Relaxed structures from a DFT study of Al on Ge's site at the extrinsic stacking fault on (111) in Ge (Fd-3m)

They can include metastable forms, forms that only their symmetry keeps from distorting, and reference structures, such as a clean host or a free molecule. Many lattices were held, and may come from another functional. Learned potentials proposed many of the starting structures, and made any amorphous part.

A periodic cell with the fault and a point defect at one site (1 Al and 167 Ge atoms, charge -1), relaxed in r2SCAN:
168
Lattice="12.0491 -6.9566 0 0 13.9131 0 0 0 22.9983" pbc="T T T"
Ge 6.026 -3.479 2.434
Ge 10.049 -3.486 2.429
Ge 0.001 -0.001 2.43
Ge 4.007 -0.004 2.429
Ge 8.033 0 2.436
Ge 2.001 3.471 2.429
Ge 6.024 3.478 2.434
Ge 10.043 3.488 2.429
Ge 0 6.957 2.434
Ge 4.017 6.956 2.436
Ge 8.043 6.953 2.429
Ge 2.006 10.444 2.429
Ge 8.037 -4.64 3.248
Ge 6.02 -1.157 3.249
Ge 10.043 -1.166 3.249
Ge 4.014 2.317 3.248
Ge 8.039 2.323 3.249
Ge 2.008 5.791 3.249
Ge 6.032 5.8 3.249
Ge 0.001 9.279 3.248
Ge 4.012 9.279 3.249
Ge 1.995 -1.151 3.268
Ge 0.001 2.301 3.268
Ge 10.057 5.806 3.268
Ge 8.035 -4.639 5.708
Ge 2.018 -1.166 5.719
Ge 6.024 -1.161 5.71
Ge 10.042 -1.16 5.71
Ge 0 2.329 5.719
Ge 4.015 2.317 5.708
Ge 8.032 2.319 5.71
Ge 2.007 5.797 5.71
Ge 6.025 5.795 5.71
Ge 10.032 5.791 5.719
Ge 0 9.277 5.708
Ge 4.017 9.276 5.71
Ge 10.043 -5.798 6.536
Ge 4.022 -2.322 6.545
Ge 8.034 -2.32 6.533
Ge 2.008 1.158 6.536
Ge 6.025 1.159 6.533
Ge 10.042 1.16 6.533
Ge 0.001 4.643 6.545
Ge 4.017 4.637 6.533
Ge 8.029 4.635 6.545
Ge 2.009 8.116 6.533
Ge 6.026 8.115 6.533
Ge 0.001 11.596 6.536
Ge 10.041 -5.797 9.016
Ge 4.02 -2.321 9.022
Ge 8.033 -2.32 9.014
Ge 2.01 1.16 9.016
Ge 6.025 1.16 9.014
Ge 10.042 1.159 9.014
Ge 0.001 4.641 9.022
Ge 4.017 4.637 9.014
Ge 8.03 4.636 9.022
Ge 2.008 8.116 9.014
Ge 6.026 8.116 9.014
Ge 0.001 11.593 9.016
Ge 8.032 -4.638 9.841
Ge 2.008 -1.16 9.84
Ge 6.026 -1.159 9.841
Ge 10.039 -1.159 9.841
Ge 0 2.318 9.84
Ge 4.017 2.318 9.841
Ge 8.033 2.316 9.841
Ge 2.01 5.797 9.841
Ge 6.022 5.798 9.841
Ge 10.041 5.796 9.84
Ge 0 9.274 9.841
Ge 4.016 9.272 9.841
Ge 8.033 -4.637 12.296
Ge 2.009 -1.159 12.294
Ge 6.027 -1.157 12.294
Ge 10.04 -1.16 12.294
Ge 0.001 2.318 12.294
Ge 4.019 2.32 12.295
Ge 8.036 2.318 12.294
Ge 2.012 5.797 12.294
Ge 6.025 5.8 12.294
Ge 10.043 5.798 12.294
Ge 0.002 9.274 12.296
Ge 4.016 9.274 12.294
Ge 6.022 -3.477 13.115
Ge 10.042 -3.479 13.119
Ge 0.001 0 13.121
Ge 4.017 0 13.119
Ge 8.033 0 13.122
Ge 2.009 3.478 13.119
Ge 6.028 3.48 13.115
Ge 10.042 3.479 13.119
Ge 0.001 6.953 13.115
Ge 4.017 6.956 13.122
Ge 8.034 6.956 13.119
Ge 2.009 10.435 13.119
Ge 6.02 -3.475 15.593
Ge 10.042 -3.48 15.6
Ge 0.001 0 15.602
Ge 4.015 0.001 15.6
Ge 8.033 0 15.602
Ge 2.008 3.476 15.6
Ge 6.03 3.481 15.593
Ge 10.043 3.479 15.6
Ge 0 6.951 15.593
Ge 4.017 6.956 15.602
Ge 8.035 6.957 15.599
Ge 2.007 10.436 15.6
Ge 8.027 -4.633 16.415
Ge 2.009 -1.159 16.431
Ge 6.024 -1.158 16.424
Ge 10.042 -1.161 16.424
Ge 0.001 2.319 16.431
Ge 4.025 2.323 16.415
Ge 8.036 2.32 16.424
Ge 2.009 5.795 16.424
Ge 6.028 5.799 16.424
Ge 10.043 5.798 16.431
Ge 0.001 9.268 16.415
Ge 4.016 9.277 16.424
Ge 8.03 -4.636 18.869
Ge 2 -1.155 18.891
Ge 6.022 -1.158 18.884
Ge 10.042 -1.162 18.884
Ge 0 2.309 18.891
Ge 4.02 2.321 18.869
Ge 8.035 2.321 18.884
Ge 2.008 5.794 18.884
Ge 6.027 5.798 18.884
Ge 10.049 5.801 18.891
Ge 0 9.271 18.869
Ge 4.015 9.277 18.884
Ge 10.024 -5.787 19.71
Ge 4.012 -2.316 19.704
Ge 8.03 -2.319 19.7
Ge 2.026 1.169 19.71
Ge 6.026 1.163 19.7
Ge 10.044 1.157 19.7
Ge 0.001 4.632 19.704
Ge 4.02 4.637 19.7
Ge 8.039 4.641 19.704
Ge 2.007 8.114 19.7
Ge 6.025 8.119 19.7
Ge 0.001 11.574 19.71
Ge 10.048 -5.801 22.16
Ge 4.006 -2.313 22.165
Ge 8.027 -2.312 22.162
Ge 2.002 1.156 22.16
Ge 6.034 1.161 22.162
Ge 10.038 1.15 22.162
Ge 0 4.625 22.166
Ge 4.023 4.645 22.162
Ge 8.044 4.644 22.165
Ge 2.012 8.107 22.162
Ge 6.016 8.117 22.162
Ge 0.001 11.601 22.16
Ge 6.018 -3.474 22.971
Ge 10.024 -3.487 22.961
Al 0 0 22.975
Ge 4.019 0.02 22.962
Ge 8.034 0 22.973
Ge 2.027 3.469 22.962
Ge 6.032 3.482 22.971
Ge 10.058 3.468 22.961
Ge 0.001 6.948 22.971
Ge 4.017 6.957 22.973
Ge 8.033 6.976 22.961
Ge 1.992 10.424 22.961
